Relaxed structures: F-43m CdS(110) on R-3m RbDyO2(0001)

5 cells of CdS(110) on 12 of RbDyO2(0001), with [1-11] along [11-20]; the film is strained by +2.4% and +0.4% in the plane and −1.5% along its normal. The learned potential PET-MAD placed the film on the substrate, for up to three pairs of terminations. DFT then relaxed up to 6 Å on each side of the interface, with the rest of the substrate held and the rest of the film rigid, and the same atoms of each slab alone.

The interface (55 Cd, 36 Dy, 72 O, 36 Rb and 55 S atoms), relaxed in r2SCAN+rVV10:
254
Lattice="5.1997 -9.0061 0 12.1325 3.002 0 0 0 56" pbc="T T F"
Rb 6.803 -6.081 6.684
Rb 13.736 -6.082 6.684
Rb 5.07 -3.079 6.684
Rb 12.002 -3.079 6.684
Rb 3.336 -0.077 6.684
Rb 10.269 -0.077 6.684
O 8.597 -7.042 8.52
O 6.864 -4.04 8.52
O 13.797 -4.04 8.52
O 5.131 -1.038 8.52
O 12.064 -1.038 8.52
O 10.331 1.964 8.52
O 5.24 -6.978 8.63
O 12.173 -6.978 8.63
O 3.507 -3.976 8.63
O 10.44 -3.976 8.63
O 1.774 -0.974 8.63
O 8.707 -0.974 8.63
Dy 8.672 -4.997 9.614
Dy 15.605 -4.997 9.614
Dy 6.939 -1.995 9.614
Dy 13.872 -1.995 9.614
Dy 5.206 1.007 9.614
Dy 12.139 1.007 9.614
Dy 6.917 -8.012 9.761
Dy 5.184 -5.01 9.761
Dy 12.116 -5.01 9.761
Dy 3.45 -2.008 9.761
Dy 10.383 -2.008 9.761
Dy 8.65 0.994 9.761
O 10.36 -6.024 10.83
O 8.626 -3.022 10.83
O 15.559 -3.022 10.83
O 6.893 -0.02 10.83
O 13.826 -0.02 10.83
O 12.093 2.982 10.83
O 6.953 -5.989 10.882
O 13.886 -5.989 10.882
O 5.22 -2.987 10.882
O 12.153 -2.987 10.882
O 3.487 0.015 10.882
O 10.42 0.015 10.882
Rb 5.2 -7.005 12.929
Rb 8.666 -7.005 12.929
Rb 12.132 -7.005 12.929
Rb 3.466 -4.003 12.929
Rb 6.933 -4.003 12.929
Rb 10.399 -4.003 12.929
Rb 13.866 -4.003 12.929
Rb 1.733 -1.001 12.929
Rb 5.2 -1.001 12.929
Rb 8.666 -1.001 12.929
Rb 12.133 -1.001 12.929
Rb 10.399 2.001 12.929
O 6.933 -8.005 15.022
O 5.2 -5.003 15.022
O 8.666 -5.003 15.022
O 12.133 -5.003 15.022
O 15.599 -5.003 15.022
O 3.466 -2.001 15.022
O 6.933 -2.001 15.022
O 10.399 -2.001 15.022
O 13.866 -2.001 15.022
O 5.2 1.001 15.022
O 8.666 1.001 15.022
O 12.133 1.001 15.022
Dy 3.466 -6.004 16.167
Dy 6.933 -6.004 16.167
Dy 10.399 -6.004 16.167
Dy 13.866 -6.004 16.167
Dy 1.733 -3.002 16.167
Dy 5.2 -3.002 16.167
Dy 8.666 -3.002 16.167
Dy 12.133 -3.002 16.167
Dy 0 0 16.167
Dy 3.466 0 16.167
Dy 6.933 0 16.167
Dy 10.399 0 16.167
O 5.2 -7.005 17.311
O 8.666 -7.005 17.311
O 12.132 -7.005 17.311
O 3.466 -4.003 17.311
O 6.933 -4.003 17.311
O 10.399 -4.003 17.311
O 13.866 -4.003 17.311
O 1.733 -1.001 17.311
O 5.2 -1.001 17.311
O 8.666 -1.001 17.311
O 12.133 -1.001 17.311
O 10.399 2.001 17.311
Rb 6.933 -8.005 19.405
Rb 5.2 -5.003 19.405
Rb 8.666 -5.003 19.405
Rb 12.133 -5.003 19.405
Rb 15.599 -5.003 19.405
Rb 3.466 -2.001 19.405
Rb 6.933 -2.001 19.405
Rb 10.399 -2.001 19.405
Rb 13.866 -2.001 19.405
Rb 5.2 1.001 19.405
Rb 8.666 1.001 19.405
Rb 12.133 1.001 19.405
O 5.17 -3.015 21.449
O 10.37 -0.012 21.45
O 5.235 -8.984 21.515
O 3.502 -5.98 21.511
O 6.904 -6.018 21.451
O 10.435 -5.982 21.516
O 13.834 -6.018 21.456
O 1.766 -2.976 21.512
O 8.701 -2.979 21.507
O 12.104 -3.016 21.451
O 3.434 -0.013 21.454
O 6.966 0.027 21.511
Dy 8.673 -6.998 22.574
Dy 6.94 -3.996 22.568
Dy 13.873 -3.995 22.57
Dy 5.204 -0.99 22.572
Dy 12.137 -0.992 22.573
Dy 10.406 2.009 22.576
Dy 5.188 -7.007 22.726
Dy 12.117 -7.008 22.73
Dy 3.453 -4.008 22.717
Dy 10.388 -4.006 22.727
Dy 1.715 -1.007 22.721
Dy 8.649 -1.007 22.705
O 8.613 -5.029 23.686
O 15.548 -5.028 23.686
O 6.881 -2.027 23.683
O 13.814 -2.027 23.683
O 5.144 0.971 23.693
O 12.073 0.969 23.696
O 6.994 -7.96 23.802
O 5.269 -4.958 23.798
O 12.2 -4.954 23.808
O 3.532 -1.962 23.792
O 10.465 -1.964 23.79
O 8.727 1.041 23.796
Rb 5.309 -2.919 25.635
Rb 10.416 0.025 25.642
Rb 7.094 -5.914 25.67
Rb 14.012 -5.909 25.668
Rb 12.292 -2.896 25.665
Rb 3.529 0.064 25.661
S 9.203 -6.671 28.621
S 15.422 -3.055 28.588
S 9.603 -2.417 28.589
S 3.706 -1.833 28.66
S 9.945 1.743 28.691
Cd 16.424 -5.212 29.277
Cd 10.484 -4.638 29.252
Cd 4.568 -4.065 29.334
Cd 5.007 0.181 29.341
Cd 10.885 -0.445 29.401
Cd 14.054 -2.92 30.748
Cd 8.172 -2.299 30.714
S 6.205 -8.463 30.838
Cd 7.813 -6.494 30.763
S 12.419 -4.87 30.81
S 6.555 -4.269 30.818
Cd 2.268 -1.671 30.765
Cd 8.497 1.929 30.783
S 12.837 -0.673 30.891
S 6.929 -0.07 30.869
S 9.336 -6.668 32.818
S 15.575 -3.067 32.813
S 9.669 -2.469 32.805
S 3.792 -1.867 32.823
S 10.032 1.738 32.828
Cd 16.842 -5.288 32.94
Cd 10.95 -4.685 32.934
Cd 5.064 -4.089 32.932
Cd 5.398 0.112 32.948
Cd 11.283 -0.494 32.956
S 6.262 -8.477 34.912
Cd 7.87 -6.499 34.914
S 12.501 -4.875 34.912
S 6.608 -4.275 34.912
Cd 14.11 -2.897 34.914
Cd 8.217 -2.296 34.914
Cd 2.324 -1.696 34.914
S 12.848 -0.672 34.912
S 6.955 -0.072 34.912
Cd 8.564 1.906 34.914
S 9.382 -6.676 36.955
Cd 16.883 -5.298 36.956
Cd 10.99 -4.698 36.956
Cd 5.097 -4.098 36.956
S 15.621 -3.074 36.955
S 9.728 -2.473 36.955
S 3.835 -1.873 36.955
Cd 11.337 -0.495 36.956
Cd 5.444 0.105 36.956
S 10.075 1.73 36.955
S 6.262 -8.477 38.997
Cd 7.87 -6.499 38.999
S 12.501 -4.875 38.997
S 6.608 -4.275 38.997
Cd 14.11 -2.897 38.999
Cd 8.217 -2.296 38.999
Cd 2.324 -1.696 38.999
S 12.848 -0.672 38.997
S 6.955 -0.072 38.997
Cd 8.564 1.906 38.999
S 9.382 -6.676 41.04
Cd 16.883 -5.298 41.041
Cd 10.99 -4.698 41.041
Cd 5.097 -4.098 41.041
S 15.621 -3.074 41.04
S 9.728 -2.473 41.04
S 3.835 -1.873 41.04
Cd 11.337 -0.495 41.041
Cd 5.444 0.105 41.041
S 10.075 1.73 41.04
S 6.262 -8.477 43.082
Cd 7.87 -6.499 43.084
S 12.501 -4.875 43.082
S 6.608 -4.275 43.082
Cd 14.11 -2.897 43.084
Cd 8.217 -2.296 43.084
Cd 2.324 -1.696 43.084
S 12.848 -0.672 43.082
S 6.955 -0.072 43.082
Cd 8.564 1.906 43.084
Cd 16.84 -5.301 45.067
Cd 10.948 -4.701 45.067
Cd 5.055 -4.1 45.067
Cd 11.294 -0.498 45.067
Cd 5.401 0.103 45.067
S 9.342 -6.682 45.151
S 15.582 -3.08 45.151
S 9.689 -2.479 45.151
S 3.796 -1.879 45.151
S 10.035 1.724 45.151
S 6.236 -8.496 47.113
S 12.476 -4.894 47.113
S 6.583 -4.294 47.113
S 12.822 -0.691 47.113
S 6.929 -0.091 47.113
Cd 7.833 -6.519 47.265
Cd 14.073 -2.916 47.265
Cd 8.18 -2.316 47.265
Cd 2.287 -1.715 47.265
Cd 8.527 1.887 47.265
Cd 16.443 -5.262 48.688
Cd 10.55 -4.662 48.688
Cd 4.657 -4.061 48.688
Cd 10.897 -0.459 48.688
Cd 5.004 0.141 48.688
S 9.265 -6.674 49.317
S 15.504 -3.071 49.317
S 9.611 -2.471 49.317
S 3.718 -1.87 49.317
S 9.958 1.732 49.317

The strained slab of F-43m CdS(110) alone (55 Cd and 55 S atoms), relaxed in r2SCAN+rVV10:
110
Lattice="5.1997 -9.0061 0 12.1325 3.002 0 0 0 34.56" pbc="T T F"
S 9.293 -6.641 6.96
S 15.533 -3.037 6.96
S 9.639 -2.438 6.963
S 3.747 -1.837 6.96
S 9.987 1.767 6.962
Cd 16.473 -5.226 7.581
Cd 10.58 -4.626 7.583
Cd 4.688 -4.026 7.581
Cd 10.926 -0.426 7.583
Cd 5.034 0.177 7.581
Cd 7.861 -6.493 9.018
Cd 14.101 -2.89 9.018
Cd 8.207 -2.29 9.02
Cd 2.316 -1.69 9.018
Cd 8.555 1.914 9.019
S 6.261 -8.471 9.164
S 12.501 -4.867 9.164
S 6.607 -4.267 9.164
S 12.848 -0.666 9.164
S 6.954 -0.064 9.164
S 9.367 -6.673 11.127
S 15.607 -3.071 11.127
S 9.714 -2.47 11.127
S 3.821 -1.87 11.128
S 10.061 1.733 11.128
Cd 16.867 -5.294 11.211
Cd 10.973 -4.693 11.211
Cd 5.081 -4.093 11.211
Cd 11.321 -0.49 11.211
Cd 5.428 0.11 11.211
S 6.287 -8.486 13.195
Cd 7.896 -6.508 13.197
S 12.527 -4.884 13.195
S 6.633 -4.284 13.195
Cd 14.135 -2.906 13.197
Cd 8.242 -2.305 13.197
Cd 2.349 -1.705 13.197
S 12.873 -0.681 13.195
S 6.98 -0.081 13.195
Cd 8.589 1.897 13.197
S 9.407 -6.685 15.238
S 3.514 -6.085 15.238
Cd 16.908 -5.307 15.239
Cd 11.015 -4.707 15.239
Cd 5.122 -4.107 15.239
S 9.753 -2.482 15.238
S 3.86 -1.882 15.238
Cd 11.362 -0.504 15.239
Cd 5.469 0.096 15.239
S 10.1 1.721 15.238
S 6.287 -8.486 17.28
Cd 7.896 -6.508 17.282
S 12.527 -4.884 17.28
S 6.633 -4.284 17.28
Cd 14.135 -2.906 17.282
Cd 8.242 -2.305 17.282
Cd 2.349 -1.705 17.282
S 12.873 -0.681 17.28
S 6.98 -0.081 17.28
Cd 8.589 1.897 17.282
S 9.407 -6.685 19.323
S 3.514 -6.085 19.323
Cd 16.908 -5.307 19.324
Cd 11.015 -4.707 19.324
Cd 5.122 -4.107 19.324
S 9.753 -2.482 19.323
S 3.86 -1.882 19.323
Cd 11.362 -0.504 19.324
Cd 5.469 0.096 19.324
S 10.1 1.721 19.323
S 6.287 -8.486 21.365
Cd 7.896 -6.508 21.367
S 12.527 -4.884 21.365
S 6.633 -4.284 21.365
Cd 14.135 -2.906 21.367
Cd 8.242 -2.305 21.367
Cd 2.349 -1.705 21.367
S 12.873 -0.681 21.365
S 6.98 -0.081 21.365
Cd 8.589 1.897 21.367
Cd 16.866 -5.31 23.35
Cd 10.973 -4.71 23.35
Cd 5.08 -4.109 23.35
Cd 11.319 -0.507 23.35
Cd 5.426 0.094 23.35
S 9.367 -6.691 23.435
S 15.607 -3.089 23.435
S 9.714 -2.488 23.435
S 3.821 -1.888 23.435
S 10.06 1.715 23.435
S 6.261 -8.505 25.396
S 12.501 -4.903 25.396
S 6.608 -4.303 25.396
S 12.848 -0.7 25.396
S 6.955 -0.1 25.396
Cd 7.858 -6.527 25.548
Cd 14.098 -2.925 25.548
Cd 8.205 -2.325 25.548
Cd 2.312 -1.724 25.548
Cd 8.552 1.878 25.548
Cd 16.469 -5.271 26.972
Cd 10.576 -4.671 26.972
Cd 4.683 -4.07 26.972
Cd 10.922 -0.468 26.972
Cd 5.029 0.132 26.972
S 9.29 -6.683 27.6
S 15.529 -3.08 27.6
S 9.636 -2.48 27.6
S 3.744 -1.879 27.6
S 9.983 1.723 27.6
